Relaxed structures from a DFT study of gaseous Zr(MeCp)2; name: bis(methylcyclopentadienyl)zirconium

They can include metastable forms and fragments. An ion may have rearranged or come apart. Learned potentials proposed many of the starting structures.

The neutral form of Zr(MeCp)2 (12 C, 14 H and 1 Zr atoms, triplet), relaxed in ωB97X-D3(BJ):
27
pbc="F F F"
Zr 0.118 -0.663 0.941
C 2.227 -1.361 -0.162
C 1.695 -0.251 -0.88
C 1.289 -0.245 -2.328
C 1.733 0.881 -0.008
C 2.294 0.479 1.239
C 2.578 -0.909 1.14
H 2.368 -2.367 -0.556
H 0.555 0.548 -2.536
H 0.843 -1.208 -2.622
H 2.162 -0.067 -2.979
H 1.423 1.894 -0.271
H 2.494 1.122 2.095
H 3.003 -1.529 1.933
C -1.798 -0.493 -0.54
C -1.776 0.708 0.234
C -1.621 2.108 -0.297
C -2.05 0.35 1.587
C -2.229 -1.06 1.635
C -2.093 -1.588 0.324
H -1.659 -0.552 -1.62
H -1.027 2.122 -1.223
H -1.124 2.76 0.436
H -2.605 2.549 -0.528
H -2.142 1.042 2.423
H -2.439 -1.642 2.535
H -2.219 -2.628 0.027

The cation of Zr(MeCp)2 (12 C, 14 H and 1 Zr atoms, charge +1, doublet), relaxed in ωB97X-D3(BJ):
27
pbc="F F F"
Zr 0.555 0.13 0.754
C 1.937 -1.205 -0.735
C 1.31 -0.245 -1.571
C 0.401 -0.532 -2.731
C 1.776 1.042 -1.159
C 2.7 0.879 -0.096
C 2.789 -0.517 0.186
H 1.812 -2.287 -0.813
H 0.998 -0.613 -3.654
H -0.334 0.271 -2.884
H -0.136 -1.482 -2.598
H 1.492 1.992 -1.614
H 3.253 1.678 0.4
H 3.451 -0.984 0.919
C -1.762 0.024 0.001
C -1.814 -0.264 1.39
C -2.28 -1.549 2.016
C -1.337 0.886 2.08
C -1.03 1.905 1.125
C -1.289 1.363 -0.163
H -2.071 -0.651 -0.798
H -2.108 -2.41 1.354
H -1.79 -1.736 2.983
H -3.364 -1.493 2.207
H -1.266 0.985 3.167
H -0.708 2.923 1.345
H -1.186 1.891 -1.111

The anion of Zr(MeCp)2 (12 C, 14 H and 1 Zr atoms, charge -1, quartet), relaxed in ωB97X-D3(BJ):
27
pbc="F F F"
Zr 0.118 -0.683 0.941
C 2.251 -1.349 -0.173
C 1.706 -0.237 -0.88
C 1.289 -0.224 -2.326
C 1.745 0.889 -0.002
C 2.311 0.476 1.24
C 2.612 -0.91 1.135
H 2.374 -2.357 -0.57
H 0.541 0.56 -2.52
H 0.844 -1.189 -2.619
H 2.151 -0.034 -2.994
H 1.412 1.899 -0.252
H 2.479 1.106 2.113
H 3.035 -1.534 1.922
C -1.824 -0.497 -0.546
C -1.786 0.7 0.232
C -1.61 2.099 -0.295
C -2.067 0.341 1.583
C -2.266 -1.069 1.636
C -2.128 -1.589 0.32
H -1.665 -0.557 -1.625
H -1.006 2.106 -1.216
H -1.099 2.739 0.443
H -2.584 2.567 -0.531
H -2.125 1.031 2.426
H -2.477 -1.65 2.533
H -2.231 -2.634 0.026
